Relaxed structures: Hf2NbAl

One point defect at a time was put into Hf2NbAl: Nb-on-Hf antisite; Hf interstitial; H interstitial. The perfect cell has 32 atoms. Its lattice was held, and the atoms relaxed.

A neutral Nb-on-Hf antisite in Hf2NbAl (Cmcm), 32-atom cell, relaxed in r2SCAN:
32
Lattice="-6.3559 0 -4.889 6.3559 0 -4.889 0 -9.9336 4.889" pbc="T T T"
Nb 0.005 -6.357 -6.111
Hf -1.645 -3.956 -6.111
Hf 1.65 -3.945 -6.111
Al 0.004 -1.582 -6.111
Nb -3.179 -1.399 -6.111
Nb 3.147 -1.331 -6.111
Hf -1.649 -5.987 -3.669
Hf 1.653 -5.977 -3.67
Nb 0.001 -3.569 -3.664
Al -3.182 -3.362 -3.669
Al 3.174 -3.362 -3.665
Hf -4.838 -0.999 -3.658
Hf -1.537 -1.013 -3.659
Hf 1.518 -0.999 -3.675
Hf 4.819 -1.013 -3.675
Al 0.02 -8.335 -3.645
Hf -4.829 -8.927 -1.222
Hf -1.498 -8.93 -1.222
Nb 1.551 -8.919 -1.222
Hf 4.831 -8.912 -1.222
Al -3.168 -6.578 -1.222
Al 3.155 -6.589 -1.222
Nb 0.034 -6.394 -1.222
Hf -1.655 -3.96 -1.222
Hf 1.654 -3.971 -1.222
Al 0.001 -1.605 -1.222
Nb 3.146 -8.548 1.192
Al 0.02 -8.335 1.2
Hf -1.649 -5.987 1.224
Hf 1.653 -5.977 1.226
Nb 0.001 -3.569 1.22
Nb -3.21 -8.548 1.252

A neutral Nb-on-Hf antisite in Hf2NbAl (Cmcm), 32-atom cell, relaxed in PBEsol:
32
Lattice="-6.2886 0 -4.8496 6.2886 0 -4.8496 0 -9.8597 4.8496" pbc="T T T"
Nb 0.006 -6.307 -6.062
Hf -1.625 -3.923 -6.062
Hf 1.632 -3.913 -6.062
Al 0.007 -1.564 -6.062
Nb -3.146 -1.387 -6.062
Nb 3.115 -1.319 -6.062
Al 0.02 -8.278 -3.613
Hf -1.629 -5.944 -3.641
Hf 1.632 -5.935 -3.641
Nb 0 -3.545 -3.636
Al -3.148 -3.342 -3.64
Al 3.14 -3.342 -3.635
Hf -4.784 -0.995 -3.629
Hf -1.523 -1.007 -3.63
Hf 1.505 -0.995 -3.646
Hf 4.766 -1.007 -3.645
Hf -4.774 -8.857 -1.212
Hf -1.488 -8.862 -1.212
Nb 1.534 -8.85 -1.212
Hf 4.778 -8.844 -1.212
Al -3.134 -6.524 -1.212
Al 3.12 -6.537 -1.212
Nb 0.029 -6.346 -1.212
Hf -1.634 -3.928 -1.212
Hf 1.632 -3.939 -1.212
Al 0.001 -1.589 -1.212
Nb -3.172 -8.487 1.243
Nb 3.116 -8.487 1.181
Al 0.02 -8.278 1.188
Hf -1.629 -5.944 1.216
Hf 1.632 -5.935 1.217
Nb 0 -3.545 1.211

A neutral Hf interstitial in Hf2NbAl (Cmcm), 32-atom cell, relaxed in r2SCAN:
33
Lattice="-6.3559 0 -4.889 6.3559 0 -4.889 0 -9.9336 4.889" pbc="T T T"
Hf 0 -0.654 -8.425
Nb -2.352 -1.183 -7.235
Nb 2.352 -1.183 -7.235
Nb 0 -6.316 -5.855
Hf -1.674 -3.947 -5.812
Hf 1.674 -3.947 -5.812
Al 0 -1.662 -5.813
Hf -3.764 -1.485 -5.071
Hf 3.764 -1.485 -5.071
Al 0 -8.028 -3.382
Hf -1.704 -5.979 -3.403
Hf 1.704 -5.979 -3.403
Al -3.183 -3.565 -3.374
Nb 0 -3.624 -3.442
Al 3.183 -3.565 -3.374
Hf -1.424 -1.041 -3.419
Hf 1.424 -1.041 -3.419
Al 0 -1.732 -1.155
Hf -4.821 -8.853 -1.002
Hf 4.821 -8.853 -1.002
Hf -1.627 -4.067 -0.994
Hf 1.627 -4.067 -0.994
Hf -1.53 -8.872 -0.922
Hf 1.53 -8.872 -0.922
Al -3.178 -6.565 -0.941
Al 3.178 -6.565 -0.941
Nb 0 -6.353 -0.948
Nb -3.26 -8.601 1.5
Nb 3.26 -8.601 1.5
Al 0 -8.345 1.496
Hf -1.604 -6.008 1.525
Hf 1.604 -6.008 1.525
Nb 0 -3.491 1.485

A neutral Hf interstitial in Hf2NbAl (Cmcm), 32-atom cell, relaxed in PBEsol:
33
Lattice="-6.2886 0 -4.8496 6.2886 0 -4.8496 0 -9.8597 4.8496" pbc="T T T"
Hf 0 -0.652 -8.364
Nb -2.328 -1.172 -7.179
Nb 2.328 -1.172 -7.179
Nb 0 -6.271 -5.805
Hf -1.659 -3.918 -5.764
Hf 1.659 -3.918 -5.764
Al 0 -1.649 -5.768
Hf -3.72 -1.479 -5.031
Hf 3.72 -1.479 -5.031
Al 0 -7.968 -3.359
Hf -1.688 -5.933 -3.377
Hf 1.688 -5.933 -3.377
Nb 0 -3.604 -3.415
Hf -1.407 -1.028 -3.392
Hf 1.407 -1.028 -3.392
Al -3.147 -3.538 -3.339
Al 3.147 -3.538 -3.339
Al 0 -1.73 -1.149
Hf -4.768 -8.794 -0.986
Hf 4.768 -8.794 -0.986
Hf -1.608 -4.043 -0.979
Hf 1.608 -4.043 -0.979
Hf -1.511 -8.807 -0.927
Hf 1.511 -8.807 -0.927
Al -3.144 -6.517 -0.932
Al 3.144 -6.517 -0.932
Nb 0 -6.303 -0.938
Nb -3.205 -8.521 1.479
Nb 3.205 -8.521 1.479
Al 0 -8.284 1.483
Hf -1.586 -5.958 1.517
Hf 1.586 -5.958 1.517
Nb 0 -3.469 1.479

A neutral H interstitial in Hf2NbAl (Cmcm), 32-atom cell, relaxed in r2SCAN:
{"group": "C2/m", "cell": {"a": 9.778, "b": 12.712, "c": 11.072, "beta": 116.21}, "sites": [["Al", "4i", 0.044, 0, 0.838], ["Al", "4i", 0.0468, 0.5, 0.8335], ["Al", "8j", 0.2054, 0.2506, 0.6612], ["H", "2b", 0, 0.5, 0], ["Hf", "8j", 0.0741, 0.1297, 0.3988], ["Hf", "8j", 0.0748, 0.3695, 0.3987], ["Hf", "8j", 0.1758, 0.1202, 0.1013], ["Hf", "8j", 0.1767, 0.3788, 0.1029], ["Nb", "4i", 0.1954, 0.5, 0.6401], ["Nb", "4i", 0.1959, 0, 0.6409], ["Nb", "8j", 0.0547, 0.2502, 0.8593]]}

A neutral H interstitial in Hf2NbAl (Cmcm), 32-atom cell, relaxed in PBEsol:
{"group": "C2/m", "cell": {"a": 9.699, "b": 12.577, "c": 10.988, "beta": 116.19}, "sites": [["Al", "4i", 0.044, 0, 0.8385], ["Al", "4i", 0.0467, 0.5, 0.8336], ["Al", "8j", 0.2051, 0.2506, 0.6608], ["H", "2b", 0, 0.5, 0], ["Hf", "8j", 0.0739, 0.1294, 0.3984], ["Hf", "8j", 0.0748, 0.3697, 0.3986], ["Hf", "8j", 0.176, 0.1204, 0.1016], ["Hf", "8j", 0.177, 0.3786, 0.1031], ["Nb", "4i", 0.1954, 0.5, 0.64], ["Nb", "4i", 0.196, 0, 0.6408], ["Nb", "8j", 0.0547, 0.2501, 0.8594]]}
